Relaxed structures from a DFT study of Al at the coincidence interface of Ru(0001) with N-terminated TiN(111)

They can include metastable forms and reference structures, such as a clean host or a free molecule. Learned potentials proposed many of the starting structures, and made any amorphous part.

A periodic cell (AlN52Ru95Ti39), relaxed in r2SCAN with the first 42 atoms held:
187
Lattice="10.8172 0 0 -5.4086 9.368 0 0 0 21.232" pbc="T T T"
Ti 9.142 0.447 17.533
Ti 2.053 4.12 17.533
Ti -0.006 6.266 17.526
Ti 2.904 6.96 17.526
Ti -2.039 8.423 17.533
Ti 0.849 9.133 17.526
Ti 4.146 1.973 17.613
Ti 7.047 2.635 17.568
Ti -0.863 3.334 17.613
Ti 4.995 4.84 17.568
Ti -2.886 5.515 17.568
Ti 5.872 7.684 17.613
Ti 1.249 1.207 17.658
N 6.658 4.33 18.434
N 5.812 1.442 18.498
N 8.687 2.13 18.496
N 3.737 3.673 18.496
N -1.236 5.042 18.498
N 4.58 6.506 18.498
N -3.269 7.188 18.496
N 1.652 5.78 18.646
N -0.401 7.94 18.646
N 2.496 8.638 18.646
N 2.963 0.699 18.653
N 0.832 2.946 18.653
N 5.36 9.345 18.653
Ru 1.287 4.35 20.306
Ru -1.457 8.971 20.306
Ru 3.917 9.037 20.306
Ru 2.669 1.918 20.371
Ru 5.381 1.933 20.412
Ru 8.085 2.048 20.424
Ru -0.076 2.082 20.371
Ru 3.967 4.235 20.424
Ru 6.658 4.33 20.426
Ru -1.445 4.423 20.412
Ru 2.571 6.641 20.393
Ru 5.22 6.634 20.412
Ru -2.897 6.708 20.424
Ru -0.116 6.714 20.393
Ru -4.254 8.991 20.371
Ru 1.291 9.004 20.393
Ru -0.109 0.438 1.21
Ru 2.59 0.423 1.212
Ru 5.293 0.419 1.226
Ru 8.01 0.434 1.21
Ru -1.442 2.78 1.24
Ru 1.257 2.771 1.21
Ru 3.947 2.757 1.242
Ru -2.817 5.116 1.249
Ru -0.09 5.112 1.221
Ru 2.6 5.109 1.212
Ru 5.304 5.107 1.25
Ru -4.178 7.469 1.238
Ru -1.463 7.46 1.213
Ru 1.245 7.458 1.208
Ru 3.946 7.472 1.232
Ru 6.658 2.778 1.251
Ru 1.25 4.339 3.341
Ru -0.112 6.682 3.341
Ru 2.596 6.679 3.345
Ru -1.463 9.015 3.345
Ru 3.942 9.026 3.345
Ru -0.104 1.998 3.356
Ru 2.597 1.99 3.362
Ru 5.308 1.992 3.362
Ru 8.005 2.001 3.354
Ru -1.461 4.349 3.356
Ru 3.952 4.337 3.37
Ru 6.653 4.338 3.362
Ru -2.817 6.678 3.352
Ru 5.291 6.676 3.362
Ru -4.173 9.02 3.371
Ru 1.248 9.022 3.356
Ru -0.115 0.434 5.506
Ru 2.592 0.446 5.502
Ru 5.293 0.442 5.526
Ru 7.99 0.443 5.509
Ru -1.464 2.775 5.494
Ru 1.234 2.781 5.497
Ru 3.938 2.791 5.506
Ru 6.637 2.79 5.508
Ru -2.817 5.118 5.506
Ru -0.112 5.121 5.518
Ru 2.59 5.126 5.509
Ru 5.301 5.133 5.514
Ru -4.161 7.469 5.496
Ru -1.461 7.466 5.512
Ru 1.236 7.469 5.507
Ru 3.947 7.467 5.541
Ru -0.118 1.998 7.6
Ru 2.584 2.008 7.61
Ru 5.29 2.015 7.648
Ru 7.975 2.025 7.627
Ru -1.475 4.338 7.647
Ru 1.236 4.339 7.609
Ru 3.965 4.374 7.644
Ru -2.809 6.656 7.628
Ru -0.103 6.687 7.647
Ru 2.596 6.709 7.639
Ru -4.164 9.025 7.609
Ru -1.478 9.028 7.616
Ru 3.928 9.019 7.62
Ru 6.64 4.35 7.678
Ru 5.29 6.694 7.663
Ru 1.234 9.02 7.659
Ru -0.077 0.375 9.661
Ru 2.613 0.492 9.662
Ru 5.283 0.484 9.702
Ru 7.955 0.457 9.708
Ru -1.502 2.674 9.681
Ru 1.178 2.781 9.654
Ru 3.873 2.883 9.686
Ru -0.142 5.1 9.698
Ru 2.525 5.149 9.681
Ru -4.011 7.478 9.691
Ru -1.418 7.489 9.679
Ru 6.566 2.756 9.765
Ru -2.75 5.082 9.791
Ru 5.271 5.219 9.826
Ru 1.213 7.481 9.774
Al 3.906 7.508 9.897
N 6.657 4.328 11.316
N 2.554 8.571 11.419
N 5.863 1.408 11.479
N -1.233 5.075 11.475
N 1.672 5.773 11.48
N 4.544 6.52 11.468
N -0.372 7.925 11.455
N 2.92 0.681 11.63
N 8.771 2.143 11.563
N 0.867 2.897 11.631
N 3.745 3.559 11.589
N -3.349 7.234 11.586
N 5.357 9.354 11.628
Ti 4.605 0.214 12.545
Ti 7.535 0.929 12.529
Ti -0.388 1.697 12.5
Ti 2.519 2.368 12.511
Ti 5.443 3.068 12.494
Ti 8.357 3.863 12.487
Ti 0.432 4.585 12.545
Ti 3.315 5.251 12.521
Ti 6.212 6.006 12.475
Ti -1.66 6.758 12.532
Ti -3.784 8.893 12.509
Ti 1.262 7.434 12.582
Ti 4.144 8.161 12.663
N 4.175 1.923 13.847
N 7.077 2.644 13.803
N -0.838 3.363 13.838
N 5.01 4.804 13.806
N -2.91 5.516 13.8
N 0 6.242 13.824
N 2.914 6.948 13.841
N 0.845 9.125 13.822
N 9.157 0.472 13.863
N 1.25 1.197 13.894
N 2.08 4.085 13.853
N 5.836 7.674 13.856
N -2.064 8.411 13.852
Ti 5.828 1.418 15.033
Ti 8.734 2.147 15.027
Ti 3.751 3.609 15.04
Ti 6.666 4.319 15.002
Ti -1.229 5.051 15.034
Ti 1.678 5.792 15.038
Ti 4.568 6.493 15.048
Ti -3.322 7.203 15.032
Ti -0.393 7.908 15.04
Ti 2.927 0.719 15.069
Ti 0.829 2.887 15.07
Ti 2.472 8.636 15.055
Ti -5.404 9.365 15.086
N 7.496 0.96 16.241
N 5.411 3.12 16.208
N 8.329 3.844 16.208
N 3.326 5.28 16.241
N 6.247 6.005 16.211
N -1.66 6.733 16.237
N 4.582 0.241 16.254
N -0.4 1.686 16.288
N 2.493 2.395 16.282
N 0.417 4.566 16.253
N 1.248 7.447 16.269
N 4.163 8.166 16.262
N -3.744 8.902 16.286

A periodic cell (AlN52Ru95Ti39), relaxed in r2SCAN with the first 42 atoms held:
187
Lattice="10.8172 0 0 -5.4086 9.368 0 0 0 21.232" pbc="T T T"
Ti 9.142 0.447 17.533
Ti 2.053 4.12 17.533
Ti -0.006 6.266 17.526
Ti 2.904 6.96 17.526
Ti -2.039 8.423 17.533
Ti 0.849 9.133 17.526
Ti 4.146 1.973 17.613
Ti 7.047 2.635 17.568
Ti -0.863 3.334 17.613
Ti 4.995 4.84 17.568
Ti -2.886 5.515 17.568
Ti 5.872 7.684 17.613
Ti 1.249 1.207 17.658
N 6.658 4.33 18.434
N 5.812 1.442 18.498
N 8.687 2.13 18.496
N 3.737 3.673 18.496
N -1.236 5.042 18.498
N 4.58 6.506 18.498
N -3.269 7.188 18.496
N 1.652 5.78 18.646
N -0.401 7.94 18.646
N 2.496 8.638 18.646
N 2.963 0.699 18.653
N 0.832 2.946 18.653
N 5.36 9.345 18.653
Ru 1.287 4.35 20.306
Ru -1.457 8.971 20.306
Ru 3.917 9.037 20.306
Ru 2.669 1.918 20.371
Ru 5.381 1.933 20.412
Ru 8.085 2.048 20.424
Ru -0.076 2.082 20.371
Ru 3.967 4.235 20.424
Ru 6.658 4.33 20.426
Ru -1.445 4.423 20.412
Ru 2.571 6.641 20.393
Ru 5.22 6.634 20.412
Ru -2.897 6.708 20.424
Ru -0.116 6.714 20.393
Ru -4.254 8.991 20.371
Ru 1.291 9.004 20.393
Ru -0.107 0.438 1.224
Ru 2.592 0.421 1.208
Ru 5.293 0.418 1.223
Ru 8.013 0.434 1.209
Ru -1.442 2.778 1.239
Ru 1.259 2.768 1.207
Ru 3.948 2.754 1.242
Ru -2.817 5.114 1.25
Ru -0.089 5.11 1.221
Ru 2.601 5.107 1.213
Ru -4.177 7.465 1.238
Ru -1.46 7.457 1.211
Ru 1.247 7.454 1.208
Ru 3.948 7.469 1.223
Ru 6.662 2.775 1.252
Ru 5.305 5.108 1.252
Ru 1.253 4.336 3.34
Ru -0.109 6.675 3.34
Ru 2.599 6.671 3.339
Ru -1.458 9.011 3.339
Ru 1.248 9.018 3.34
Ru 3.944 9.021 3.343
Ru -0.104 1.996 3.359
Ru 2.601 1.983 3.372
Ru 5.311 1.985 3.361
Ru 8.009 1.994 3.367
Ru -1.459 4.345 3.356
Ru 3.954 4.329 3.36
Ru 6.655 4.333 3.366
Ru -2.814 6.672 3.352
Ru 5.292 6.67 3.373
Ru -4.167 9.016 3.358
Ru -0.107 0.427 5.506
Ru 2.6 0.436 5.492
Ru 5.296 0.436 5.519
Ru 7.998 0.433 5.505
Ru -1.465 2.772 5.49
Ru 1.243 2.778 5.488
Ru 3.941 2.777 5.508
Ru 6.644 2.78 5.515
Ru -2.815 5.108 5.506
Ru -0.109 5.112 5.52
Ru 2.595 5.121 5.513
Ru 5.307 5.125 5.517
Ru -4.162 7.452 5.491
Ru -1.458 7.457 5.515
Ru 1.244 7.458 5.512
Ru 3.95 7.457 5.515
Ru -0.116 1.969 7.584
Ru 2.58 1.992 7.615
Ru 7.983 2.002 7.639
Ru -1.471 4.332 7.643
Ru 1.249 4.336 7.606
Ru 3.969 4.354 7.641
Ru -2.811 6.649 7.629
Ru -0.101 6.671 7.646
Ru 2.591 6.69 7.646
Ru -4.171 9.025 7.593
Ru -1.466 9.016 7.611
Ru 1.23 9.014 7.642
Ru 3.956 9.038 7.605
Ru 5.298 2.006 7.654
Ru 6.649 4.338 7.684
Ru 5.302 6.685 7.667
Ru 7.96 0.394 9.69
Ru 2.645 0.484 9.663
Ru 5.287 0.467 9.701
Ru -1.505 2.67 9.694
Ru 1.188 2.784 9.656
Ru 3.868 2.858 9.689
Ru -0.143 5.075 9.7
Ru 2.547 5.156 9.689
Ru -4.041 7.444 9.692
Ru -1.416 7.483 9.683
Ru 1.24 7.464 9.723
Ru 3.963 7.457 9.733
Al -0.056 0.383 9.794
Ru 6.577 2.732 9.799
Ru -2.737 5.066 9.781
Ru 5.293 5.218 9.806
N 6.656 4.33 11.303
N 5.857 1.424 11.478
N -1.234 5.088 11.481
N 1.654 5.787 11.473
N 4.549 6.491 11.482
N -0.385 7.939 11.462
N 2.509 8.624 11.457
N 10.787 0.039 11.646
N 2.916 0.693 11.631
N 8.788 2.154 11.581
N 0.856 2.898 11.636
N 3.733 3.571 11.582
N -3.346 7.239 11.587
Ti 4.604 0.227 12.546
Ti 7.536 0.951 12.53
Ti 2.508 2.375 12.51
Ti 5.425 3.087 12.5
Ti 8.351 3.875 12.472
Ti 0.434 4.595 12.546
Ti 3.309 5.259 12.524
Ti 6.211 6.02 12.495
Ti -1.664 6.766 12.531
Ti -3.768 8.896 12.516
Ti -0.401 1.725 12.57
Ti 1.255 7.452 12.573
Ti 4.143 8.164 12.57
N 4.173 1.933 13.847
N 7.072 2.655 13.806
N 5.004 4.81 13.808
N -2.913 5.519 13.806
N -0.001 6.251 13.825
N 2.918 6.967 13.829
N 5.831 7.681 13.847
N 0.839 9.136 13.827
N 9.153 0.476 13.865
N 1.255 1.208 13.908
N -0.84 3.376 13.85
N 2.076 4.094 13.856
N -2.069 8.419 13.853
Ti 5.825 1.426 15.037
Ti 8.724 2.163 15.045
Ti 3.748 3.619 15.038
Ti 6.661 4.329 15.001
Ti -1.228 5.052 15.033
Ti 1.673 5.801 15.04
Ti 4.564 6.499 15.04
Ti -3.318 7.207 15.039
Ti -0.397 7.915 15.041
Ti 2.475 8.648 15.045
Ti 2.925 0.731 15.075
Ti 0.832 2.896 15.083
Ti -5.405 9.364 15.08
N 7.495 0.963 16.242
N 5.409 3.126 16.21
N 8.325 3.849 16.212
N 3.325 5.288 16.24
N 6.244 6.013 16.21
N -1.661 6.739 16.238
N 4.583 0.246 16.256
N -0.402 1.687 16.287
N 2.493 2.399 16.286
N 0.417 4.574 16.256
N 1.25 7.452 16.265
N 4.162 8.17 16.257
N -3.746 8.903 16.286

A periodic cell (AlN52Ru95Ti39), relaxed in r2SCAN with the first 42 atoms held:
187
Lattice="10.8172 0 0 -5.4086 9.368 0 0 0 21.232" pbc="T T T"
Ti 9.142 0.447 17.533
Ti 2.053 4.12 17.533
Ti -0.006 6.266 17.526
Ti 2.904 6.96 17.526
Ti -2.039 8.423 17.533
Ti 0.849 9.133 17.526
Ti 4.146 1.973 17.613
Ti 7.047 2.635 17.568
Ti -0.863 3.334 17.613
Ti 4.995 4.84 17.568
Ti -2.886 5.515 17.568
Ti 5.872 7.684 17.613
Ti 1.249 1.207 17.658
N 6.658 4.33 18.434
N 5.812 1.442 18.498
N 8.687 2.13 18.496
N 3.737 3.673 18.496
N -1.236 5.042 18.498
N 4.58 6.506 18.498
N -3.269 7.188 18.496
N 1.652 5.78 18.646
N -0.401 7.94 18.646
N 2.496 8.638 18.646
N 2.963 0.699 18.653
N 0.832 2.946 18.653
N 5.36 9.345 18.653
Ru 1.287 4.35 20.306
Ru -1.457 8.971 20.306
Ru 3.917 9.037 20.306
Ru 2.669 1.918 20.371
Ru 5.381 1.933 20.412
Ru 8.085 2.048 20.424
Ru -0.076 2.082 20.371
Ru 3.967 4.235 20.424
Ru 6.658 4.33 20.426
Ru -1.445 4.423 20.412
Ru 2.571 6.641 20.393
Ru 5.22 6.634 20.412
Ru -2.897 6.708 20.424
Ru -0.116 6.714 20.393
Ru -4.254 8.991 20.371
Ru 1.291 9.004 20.393
Ru -0.108 0.437 1.209
Ru 2.594 0.419 1.21
Ru 5.293 0.414 1.22
Ru 8.014 0.429 1.21
Ru -1.442 2.776 1.244
Ru 1.258 2.768 1.21
Ru 3.951 2.753 1.243
Ru -0.086 5.108 1.22
Ru 2.6 5.107 1.21
Ru -4.174 7.462 1.244
Ru -1.46 7.457 1.21
Ru 1.248 7.453 1.21
Ru 3.947 7.47 1.22
Ru 6.661 2.778 1.253
Ru -2.817 5.111 1.252
Ru 5.31 5.104 1.252
Ru 1.254 4.332 3.342
Ru -0.105 6.673 3.346
Ru 2.601 6.671 3.346
Ru -1.456 9.009 3.342
Ru 1.25 9.014 3.346
Ru 3.948 9.017 3.341
Ru -0.101 1.993 3.356
Ru 2.604 1.983 3.356
Ru 5.308 1.98 3.352
Ru 8.014 1.991 3.351
Ru -1.45 4.337 3.352
Ru 3.954 4.324 3.352
Ru 6.658 4.33 3.388
Ru -2.813 6.674 3.352
Ru 5.296 6.673 3.351
Ru -4.166 9.012 3.355
Ru -0.103 0.423 5.493
Ru 2.602 0.433 5.493
Ru 5.3 0.435 5.523
Ru 8.006 0.425 5.51
Ru -1.46 2.766 5.502
Ru 1.242 2.771 5.494
Ru 3.948 2.774 5.502
Ru 6.648 2.773 5.484
Ru -2.809 5.105 5.486
Ru -0.108 5.106 5.523
Ru 2.597 5.115 5.51
Ru 5.31 5.117 5.484
Ru -4.157 7.454 5.502
Ru -1.454 7.454 5.51
Ru 1.247 7.454 5.512
Ru 3.958 7.455 5.523
Ru -0.108 1.98 7.603
Ru 2.595 1.995 7.604
Ru 7.996 1.998 7.637
Ru 1.254 4.329 7.62
Ru 3.966 4.337 7.638
Ru -2.812 6.657 7.637
Ru -0.097 6.669 7.649
Ru 2.598 6.683 7.649
Ru -4.153 9.015 7.604
Ru -1.461 9.01 7.62
Ru 1.239 9.009 7.649
Ru 3.949 9.021 7.621
Ru 5.292 1.999 7.658
Ru -1.46 4.314 7.657
Al 6.655 4.331 7.701
Ru 5.318 6.677 7.658
Ru -0.072 0.378 9.659
Ru 7.998 0.371 9.685
Ru 2.627 0.479 9.658
Ru 5.286 0.459 9.696
Ru -1.496 2.657 9.683
Ru 1.189 2.768 9.659
Ru 3.874 2.859 9.683
Ru -0.126 5.08 9.695
Ru 2.551 5.148 9.684
Ru -4.047 7.475 9.683
Ru -1.405 7.476 9.684
Ru 1.244 7.453 9.739
Ru 3.986 7.453 9.698
Ru 6.572 2.716 9.917
Ru -2.723 5.062 9.918
Ru 5.299 5.213 9.921
N 6.658 4.328 11.266
N 5.852 1.44 11.466
N -1.252 5.077 11.468
N 1.654 5.79 11.474
N 4.559 6.475 11.468
N -0.391 7.936 11.472
N 2.489 8.632 11.472
N 10.784 0.019 11.63
N 2.921 0.692 11.629
N 8.783 2.184 11.584
N 0.861 2.913 11.63
N 3.737 3.562 11.585
N -3.361 7.244 11.582
Ti 7.537 0.956 12.526
Ti -0.393 1.712 12.506
Ti 2.507 2.377 12.507
Ti 3.299 5.256 12.524
Ti -1.674 6.778 12.526
Ti -3.774 8.902 12.506
Ti 4.601 0.228 12.552
Ti 5.406 3.083 12.552
Ti 8.364 3.87 12.552
Ti 0.424 4.601 12.551
Ti 6.208 6.039 12.55
Ti 1.25 7.454 12.577
Ti 4.134 8.163 12.553
N 4.17 1.935 13.848
N 7.073 2.655 13.813
N -0.841 3.373 13.848
N 5.001 4.809 13.813
N -2.916 5.527 13.812
N -0.007 6.253 13.825
N 2.917 6.964 13.825
N 5.828 7.682 13.848
N 0.84 9.141 13.825
N 9.158 0.474 13.852
N 1.25 1.208 13.898
N 2.069 4.094 13.852
N -2.069 8.424 13.852
Ti 5.831 1.43 15.04
Ti 8.726 2.162 15.038
Ti 3.746 3.624 15.038
Ti 6.658 4.33 15.021
Ti -1.235 5.064 15.039
Ti 1.67 5.799 15.041
Ti 4.561 6.497 15.039
Ti -3.315 7.204 15.038
Ti -0.393 7.915 15.041
Ti 2.472 8.645 15.041
Ti 2.926 0.734 15.07
Ti 0.82 2.897 15.07
Ti 5.409 9.361 15.07
N 7.497 0.96 16.242
N 5.406 3.126 16.216
N 8.327 3.848 16.216
N 3.32 5.29 16.242
N 6.242 6.017 16.215
N -1.659 6.742 16.242
N 4.581 0.247 16.255
N -0.401 1.684 16.284
N 2.487 2.399 16.284
N 0.416 4.573 16.254
N 1.249 7.453 16.266
N 4.161 8.171 16.255
N -3.746 8.908 16.284

A slab (AlN52Ru96Ti39), relaxed in r2SCAN with the first 42 atoms held:
188
Lattice="10.8172 0 0 -5.4086 9.368 0 0 0 32.32" pbc="T T F"
Ti 9.144 0.447 12.426
Ti 2.055 4.119 12.426
Ti -0.004 6.265 12.419
Ti 2.906 6.959 12.419
Ti -2.037 8.423 12.426
Ti 0.85 9.132 12.419
Ti 4.148 1.972 12.506
Ti 7.049 2.635 12.461
Ti -0.861 3.333 12.506
Ti 4.997 4.84 12.461
Ti -2.885 5.514 12.461
Ti 5.874 7.683 12.506
Ti 1.251 1.207 12.551
N 6.66 4.33 13.327
N 5.814 1.442 13.391
N 8.689 2.129 13.389
N 3.739 3.672 13.389
N -1.234 5.041 13.391
N 4.582 6.506 13.391
N -3.267 7.187 13.389
N 2.965 0.698 13.546
N 0.834 2.946 13.546
N 1.654 5.78 13.539
N -0.399 7.939 13.539
N 2.498 8.637 13.539
N 5.362 9.345 13.546
Ru 1.289 4.349 15.199
Ru -1.455 8.971 15.199
Ru 3.919 9.037 15.199
Ru 2.671 1.917 15.264
Ru 5.382 1.933 15.306
Ru 8.087 2.047 15.318
Ru -0.074 2.081 15.264
Ru 3.969 4.234 15.318
Ru 6.66 4.33 15.319
Ru -1.444 4.422 15.306
Ru 2.573 6.64 15.287
Ru 5.222 6.634 15.306
Ru -2.895 6.707 15.318
Ru -0.114 6.713 15.287
Ru -4.252 8.99 15.264
Ru 1.293 9.004 15.287
Al 9.167 0.489 5.572
N 10.72 0.038 6.423
N 8.772 2.06 6.417
N 2.585 8.732 6.409
N 2.887 0.722 6.49
N 5.826 1.441 6.538
N 0.829 2.886 6.549
N 3.745 3.608 6.49
N 6.68 4.311 6.476
N -1.248 5.035 6.478
N 1.675 5.794 6.474
N 4.589 6.499 6.538
N -3.331 7.225 6.48
N -0.403 7.936 6.474
Ti 8.338 3.826 7.224
Ti 1.263 7.472 7.218
Ti -3.763 8.89 7.239
Ti 4.54 0.227 7.277
Ti 2.521 2.41 7.292
Ti 5.4 3.147 7.275
Ti 0.428 4.607 7.273
Ti 3.327 5.276 7.274
Ti 6.278 5.988 7.269
Ti -1.659 6.728 7.25
Ti 7.362 1.002 7.471
Ti -0.315 1.778 7.496
Ti 4.199 8.051 7.483
N -2.916 5.533 8.746
N 0.003 6.246 8.735
N 2.914 6.986 8.741
N 0.844 9.129 8.741
N 1.24 1.198 8.78
N 4.141 1.93 8.782
N 7.093 2.644 8.752
N -0.838 3.358 8.761
N 2.09 4.099 8.78
N 5.006 4.792 8.772
N 5.833 7.71 8.758
N -2.078 8.42 8.753
N 9.165 0.486 8.851
Ti 2.885 0.743 9.947
Ti 3.738 3.615 9.924
Ti 6.668 4.305 9.891
Ti -1.201 5.042 9.907
Ti 1.693 5.802 9.905
Ti -3.326 7.203 9.905
Ti -0.411 7.941 9.899
Ti -0.003 0.004 9.994
Ti 5.786 1.429 9.955
Ti 8.742 2.143 9.97
Ti 0.845 2.906 9.987
Ti 4.584 6.488 9.961
Ti 2.495 8.656 9.956
N 4.571 0.236 11.145
N 7.482 0.966 11.14
N 5.404 3.127 11.111
N 8.33 3.853 11.105
N 0.419 4.582 11.145
N 3.325 5.287 11.133
N 6.252 6.013 11.107
N -1.656 6.736 11.112
N 1.243 7.449 11.139
N -0.398 1.695 11.19
N 2.499 2.4 11.181
N 4.163 8.165 11.159
N -3.742 8.897 11.174
Ru -0.106 0.437 17.336
Ru 2.593 0.418 17.337
Ru 5.294 0.414 17.346
Ru 8.015 0.43 17.336
Ru 1.261 2.765 17.336
Ru -0.086 5.107 17.345
Ru 2.602 5.103 17.336
Ru -1.461 7.456 17.336
Ru 1.249 7.452 17.333
Ru 3.948 7.469 17.346
Ru 3.951 2.75 17.364
Ru -1.438 2.775 17.364
Ru 6.663 2.775 17.373
Ru -2.815 5.112 17.373
Ru 5.308 5.103 17.373
Ru -4.174 7.464 17.364
Ru -0.099 1.991 19.491
Ru 2.602 1.979 19.491
Ru 5.311 1.982 19.484
Ru 8.013 1.993 19.484
Ru -1.456 4.336 19.484
Ru 1.254 4.326 19.471
Ru 3.956 4.321 19.485
Ru 6.657 4.329 19.495
Ru -2.815 6.671 19.485
Ru -0.107 6.67 19.466
Ru 2.602 6.668 19.466
Ru 5.298 6.667 19.484
Ru -4.167 9.014 19.491
Ru -1.461 9.008 19.472
Ru 1.25 9.015 19.466
Ru 3.952 9.019 19.471
Ru -0.108 0.425 21.64
Ru 2.599 0.425 21.64
Ru 5.303 0.423 21.637
Ru 8.007 0.422 21.632
Ru -1.456 2.768 21.634
Ru 1.246 2.769 21.64
Ru 3.949 2.766 21.634
Ru 6.655 2.766 21.639
Ru -2.809 5.112 21.639
Ru -0.104 5.112 21.637
Ru 2.595 5.111 21.632
Ru 5.3 5.11 21.639
Ru -4.164 7.454 21.634
Ru -1.455 7.454 21.633
Ru 1.246 7.452 21.626
Ru 3.947 7.453 21.637
Ru -0.108 1.986 23.771
Ru 2.596 1.986 23.771
Ru 5.3 1.986 23.768
Ru 8.006 1.986 23.768
Ru -1.459 4.328 23.768
Ru 1.244 4.329 23.766
Ru 3.947 4.328 23.768
Ru 6.653 4.329 23.77
Ru -2.812 6.672 23.768
Ru -0.108 6.672 23.767
Ru 2.595 6.67 23.767
Ru 5.3 6.671 23.769
Ru -4.164 9.013 23.771
Ru -1.46 9.013 23.767
Ru 1.245 9.012 23.767
Ru 3.948 9.013 23.767
Ru -0.106 0.425 25.817
Ru 2.596 0.427 25.817
Ru 5.304 0.423 25.814
Ru 8.005 0.424 25.814
Ru -1.459 2.768 25.813
Ru 1.244 2.767 25.817
Ru 3.949 2.766 25.813
Ru 6.654 2.766 25.812
Ru -2.811 5.111 25.812
Ru -0.107 5.113 25.814
Ru 2.596 5.11 25.814
Ru 5.3 5.11 25.812
Ru -4.165 7.452 25.813
Ru -1.458 7.452 25.814
Ru 1.245 7.451 25.812
Ru 3.946 7.451 25.814
